Relaxed point defects in Fe7Pt6 (R-3m)

Each is one defect in a periodic cell, named by the atoms that it adds and removes. Nearby atoms may have rearranged, and its site needn't be the most stable one. Unless it was free, the lattice is the bulk crystal's, which may come from another functional.

One interstitial F atom (FFe56Pt48, net moment 179.3 μB), relaxed in r2SCAN with the lattice free:
105
Lattice="4.8618 8.4208 0.0206 4.8618 -8.4208 -0.0206 0 22.4132 -17.3397" pbc="T T T"
Pt 2.432 21.002 -17.059
Pt 4.868 16.796 -17.049
Pt 7.301 21.002 -17.047
Pt 4.863 25.222 -17.008
Fe 4.864 12.572 -15.382
Fe 3.648 14.691 -15.363
Fe 6.091 14.696 -15.369
Fe 1.208 18.896 -15.359
Fe 3.655 18.897 -15.357
Fe 2.431 16.789 -15.349
Fe 7.301 16.789 -15.344
Fe 6.079 18.897 -15.35
Fe 8.517 18.895 -15.349
Fe 4.867 20.996 -15.347
Fe 3.647 23.117 -15.332
Fe 6.085 23.111 -15.338
Pt 4.864 16.789 -14.299
Pt 2.433 21 -14.321
Pt 7.3 20.998 -14.299
Pt 4.867 25.208 -14.247
Pt 4.862 11.172 -13.068
Pt 4.882 13.98 -13.059
Pt 2.43 15.389 -13.059
Pt 4.866 19.594 -13.052
Pt 7.299 15.398 -13.039
Pt 2.423 18.203 -13.034
Pt 7.297 18.196 -13.008
Pt 4.87 22.405 -13.014
Pt 2.435 12.571 -11.775
Pt 7.305 12.582 -11.806
Pt 4.895 16.801 -11.753
Pt 4.884 8.33 -11.718
Fe 4.884 12.597 -10.754
Fe 3.686 14.667 -10.801
Fe 3.604 10.529 -10.737
Fe 6.069 10.471 -10.712
Fe 1.257 14.642 -10.7
Fe 8.513 14.64 -10.724
Fe 6.088 14.682 -10.713
Fe 2.474 16.813 -10.749
Fe 7.3 16.809 -10.677
Fe 3.614 18.903 -10.739
Fe 6.064 18.897 -10.7
Fe 4.876 20.994 -10.73
Pt 7.125 12.436 -9.086
Pt 4.564 8.838 -9.041
Pt 2.41 12.701 -8.985
Pt 4.944 16.827 -8.975
Fe 2.462 6.993 -8.691
F 5.807 6.993 -8.691
Fe 9.628 11.094 -8.706
Fe 4.766 11.312 -8.655
Fe 2.871 15.414 -8.67
Pt 7.272 9.705 -8.376
Pt 4.944 14 -8.366
Pt 4.564 5.148 -8.341
Pt 2.263 9.97 -8.275
Fe 6.069 3.514 -6.669
Fe 2.438 5.597 -6.683
Fe 6.119 7.765 -6.661
Fe 4.884 1.389 -6.628
Fe 3.604 3.457 -6.645
Fe 7.336 5.594 -6.612
Fe 1.226 7.724 -6.648
Fe 8.548 7.739 -6.559
Fe 3.651 7.766 -6.637
Fe 4.876 9.833 -6.61
Fe 3.614 11.924 -6.601
Fe 6.064 11.931 -6.64
Pt 4.884 5.656 -5.663
Pt 2.444 9.824 -5.554
Pt 7.297 9.835 -5.586
Pt 4.895 14.026 -5.588
Pt 2.435 4.21 -4.352
Pt 4.882 0.005 -4.322
Pt 4.862 2.814 -4.313
Pt 7.285 4.204 -4.326
Pt 2.437 7.008 -4.322
Pt 7.292 7.017 -4.301
Pt 4.87 8.422 -4.326
Pt 4.866 11.233 -4.288
Pt 4.864 -2.803 -3.083
Pt 2.438 1.409 -3.062
Pt 4.867 5.62 -3.093
Pt 7.294 1.407 -3.04
Fe 3.648 -0.706 -2.018
Fe 6.091 -0.71 -2.012
Fe 4.864 1.414 -1.999
Fe 1.217 3.509 -2.011
Fe 3.656 3.512 -2.012
Fe 6.07 3.511 -2.002
Fe 8.517 3.509 -2.004
Fe 2.439 5.617 -2.017
Fe 7.293 5.617 -2.012
Fe 3.647 7.71 -2.008
Fe 6.085 7.716 -2.003
Fe 4.867 9.831 -1.993
Pt 4.868 -2.811 -0.332
Pt 2.44 1.405 -0.314
Pt 7.294 1.404 -0.301
Pt 4.863 5.605 -0.333
Fe 4.864 -0.005 -0.005
Fe 2.433 4.207 0
Fe 7.297 4.207 0
Fe 4.864 8.419 0.004
